Relaxed surfaces of Cs2Cd3Te4 (Ibam)

Miller indices refer to the conventional cell with roughly a = 6.7 Å, b = 13.0 Å, c = 15.5 Å. A slab's termination, or an adsorbate's site, needn't be the most stable one. Unless it was free, the lattice is the bulk crystal's, which may come from another functional.

A (001) slab (12 Cd, 8 Cs and 16 Te atoms), relaxed in r2SCAN:
36
Lattice="6.808 0 0 0 13.2691 0 0 0 32.0995" pbc="T T F"
Cs 4.879 5.143 8.822
Cs 5.333 11.778 8.822
Te 4.849 1.792 10.443
Te 1.492 4.875 10.425
Te 5.363 8.427 10.443
Te 1.912 11.509 10.425
Cd 3.333 0.026 12.121
Cd 6.802 2.975 12.075
Cd 0.071 6.661 12.121
Cd 3.41 9.61 12.075
Cd 3.326 3.602 12.175
Cd 0.078 10.236 12.175
Te 1.82 1.727 13.841
Te 5.273 4.908 13.753
Te 1.584 8.362 13.841
Te 4.939 11.542 13.753
Cs 5.211 1.628 16.019
Cs 5.001 8.263 16.019
Cs 1.807 5.006 16.08
Cs 1.597 11.641 16.08
Te 1.869 1.727 18.347
Te 5.224 4.907 18.259
Te 1.535 8.361 18.347
Te 4.988 11.542 18.259
Cd 6.73 3.033 19.925
Cd 3.482 9.667 19.925
Cd 3.398 3.659 20.025
Cd 6.737 6.608 19.979
Cd 0.006 10.294 20.025
Cd 3.475 13.243 19.979
Te 4.896 1.76 21.675
Te 1.445 4.842 21.656
Te 5.316 8.394 21.675
Te 1.959 11.477 21.656
Cs 1.475 1.491 23.277
Cs 1.929 8.126 23.277

A (001) slab (12 Cd, 8 Cs and 16 Te atoms), relaxed in r2SCAN with the first 14 atoms held:
36
Lattice="6.808 0 0 0 13.2691 0 0 0 29.8541" pbc="T T F"
Cd 3.404 0 12.12
Cd 0 3.015 12.12
Cd 3.404 3.619 12.12
Cd 0 6.635 12.12
Cd 3.404 9.65 12.12
Cd 0 10.254 12.12
Te 1.876 1.74 13.804
Te 5.28 4.894 13.804
Te 1.528 8.375 13.804
Te 4.931 11.529 13.804
Cs 5.236 1.621 16.05
Cs 1.832 5.013 16.05
Cs 4.976 8.256 16.05
Cs 1.572 11.648 16.05
Cs 1.588 1.603 8.624
Cs 4.992 5.031 8.624
Cs 1.816 8.238 8.624
Cs 5.22 11.666 8.624
Te 4.965 1.723 10.317
Te 1.561 4.912 10.317
Te 5.247 8.357 10.317
Te 1.843 11.546 10.317
Te 1.856 1.728 17.88
Te 5.26 4.906 17.88
Te 1.548 8.363 17.88
Te 4.952 11.541 17.88
Cd 3.404 0 19.629
Cd 0 6.635 19.629
Cd 0.1 2.939 19.777
Cd 3.504 3.695 19.777
Cd 3.303 9.574 19.777
Cd 6.707 10.33 19.777
Te 4.905 1.73 21.254
Te 1.501 4.905 21.254
Te 5.307 8.364 21.254
Te 1.903 11.539 21.254

A (123) slab (18 Cd, 12 Cs and 24 Te atoms), relaxed in r2SCAN:
54
Lattice="10.8342 0 0 -3.8476 18.6188 0 0 0 25.5" pbc="T T F"
Cd 0.383 14.979 8.663
Te 3.173 15.415 8.653
Cd 3.527 1.189 8.865
Te 6.266 1.417 8.895
Cd 2.511 5.368 8.972
Te 5.117 6.393 8.992
Te 1.415 2.858 9.142
Te 4.398 10.977 9.107
Cs 8.686 4.63 9.275
Te 0.688 7.448 9.356
Cs 7.921 9.338 9.444
Te -0.298 12.454 9.392
Cs 5.904 18.443 9.375
Cs 6.859 13.992 9.523
Te -1.127 17.157 9.488
Cd 3.226 8.527 9.832
Cd 2.483 12.881 9.995
Cd 1.936 17.423 10.167
Cd 6.335 1.886 11.697
Cd 5.444 6.394 11.817
Cd 4.718 10.854 11.979
Te 9.148 2.278 12.429
Te 8.207 6.836 12.554
Cs 0.106 10.027 12.618
Te 7.307 11.786 12.643
Te 6.455 16.38 12.636
Cs 1.054 5.312 12.706
Cs 2.085 0.816 12.794
Te 3.67 8.367 12.863
Te 2.818 12.961 12.857
Cs -0.815 14.72 12.882
Te 1.919 17.911 12.946
Te 4.825 3.85 13.071
Cd 5.408 13.893 13.521
Cd 4.681 18.353 13.683
Cd 7.638 4.242 13.803
Cd 8.19 7.324 15.333
Cd 7.642 11.866 15.505
Cd 6.899 16.22 15.668
Te 0.418 7.59 16.012
Cs 3.266 10.755 15.977
Cs 4.221 6.304 16.125
Te -0.411 12.293 16.108
Cs 2.204 15.409 16.056
Te -1.397 17.298 16.144
Cs 5.286 1.498 16.225
Te 1.723 3.27 16.358
Te 5.727 13.77 16.393
Cd 0.627 0.76 16.528
Te 5.008 18.354 16.508
Te 7.707 4.711 16.605
Cd -0.388 4.939 16.635
Te 6.952 9.332 16.847
Cd -1.092 9.768 16.837

A (011) slab (12 Cd, 8 Cs and 16 Te atoms), relaxed in r2SCAN:
36
Lattice="6.808 0 0 3.404 10.2856 0 0 0 36.4222" pbc="T T F"
Te 1.744 4.365 8.166
Cs 1.87 0.768 9.311
Cd 3.828 4.915 9.776
Cd 7.083 4.952 10.411
Te 5.246 7.115 10.582
Te 5.256 2.396 10.768
Cs 8.622 8.725 11.971
Cd 3.437 2.714 12.939
Te 8.42 4.879 12.996
Te 1.829 0.29 13.232
Cd 6.814 2.478 13.289
Cs 5 6.648 14.42
Te 4.976 2.817 15.428
Cd 3.39 0.433 15.647
Te 8.326 8.312 15.922
Cs 1.595 4.486 16.955
Cd 3.404 8.788 17.974
Te 1.878 0.614 18.065
Te 4.93 6.293 18.358
Cd 6.808 8.404 18.449
Cs 5.213 2.421 19.468
Te 8.694 8.88 20.5
Cd 3.418 6.473 20.775
Te 1.832 4.09 20.994
Cs 1.808 0.258 22.002
Cd 6.802 4.428 23.133
Te 4.979 6.617 23.191
Te 5.196 2.028 23.427
Cd 3.371 4.193 23.483
Cs 8.398 8.467 24.451
Te 1.552 4.51 25.654
Te 4.966 10.077 25.84
Cd 6.533 1.954 26.011
Cd 2.98 1.991 26.646
Cs 4.938 6.139 27.111
Te 5.064 2.541 28.257

A (010) slab (12 Cd, 8 Cs and 16 Te atoms), relaxed in r2SCAN with the first 16 atoms held:
36
Lattice="6.808 0 0 0 15.7195 0 0 0 29.0451" pbc="T T F"
Cs 5.236 0 12.827
Cs 1.572 7.86 12.827
Te 1.876 2.245 12.946
Te 4.931 5.614 12.946
Te 4.931 10.105 12.946
Te 1.876 13.474 12.946
Cd 0 3.93 14.221
Cd 0 11.79 14.221
Cd 3.404 3.93 14.825
Cd 3.404 11.79 14.825
Te 5.28 2.245 16.099
Te 1.528 5.614 16.099
Te 1.528 10.105 16.099
Te 5.28 13.474 16.099
Cs 1.832 0 16.218
Cs 4.976 7.86 16.218
Cs 1.719 0 9.427
Cs 5.089 7.86 9.427
Te 5.1 2.148 9.683
Te 1.708 5.712 9.683
Te 1.708 10.008 9.683
Te 5.1 13.572 9.683
Cd 0 3.93 10.822
Cd 0 11.79 10.822
Cd 3.404 3.93 10.984
Cd 3.404 11.79 10.984
Cd 0 3.93 18.061
Cd 0 11.79 18.061
Cd 3.404 3.93 18.223
Cd 3.404 11.79 18.223
Te 1.696 2.148 19.362
Te 5.112 5.712 19.362
Te 5.112 10.008 19.362
Te 1.696 13.572 19.362
Cs 5.123 0 19.618
Cs 1.685 7.86 19.618
